Relaxed structures from a DFT study of RuO4 (P-43n)

They can include metastable forms and reference structures, such as a clean host or a free molecule. Learned potentials proposed many of the starting structures, and made any amorphous part.

A crystal (RuO4), relaxed in rev-vdW-DF2:
{"group": "P-43n", "cell": {"a": 8.58}, "sites": [["O", "8e", 0.1142, 0.1142, 0.8858], ["O", "24i", 0.1136, 0.3848, 0.6362], ["Ru", "2a", 0, 0, 0], ["Ru", "6d", 0, 0.5, 0.25]]}

A crystal (RuO4), relaxed in rev-vdW-DF2:
{"group": "C2/c", "cell": {"a": 9.361, "b": 4.447, "c": 8.503, "beta": 116.56}, "sites": [["O", "8f", 0.1163, 0.0229, 0.423], ["O", "8f", 0.1175, 0.4642, 0.1933], ["Ru", "4e", 0, 0.2436, 0.25]]}
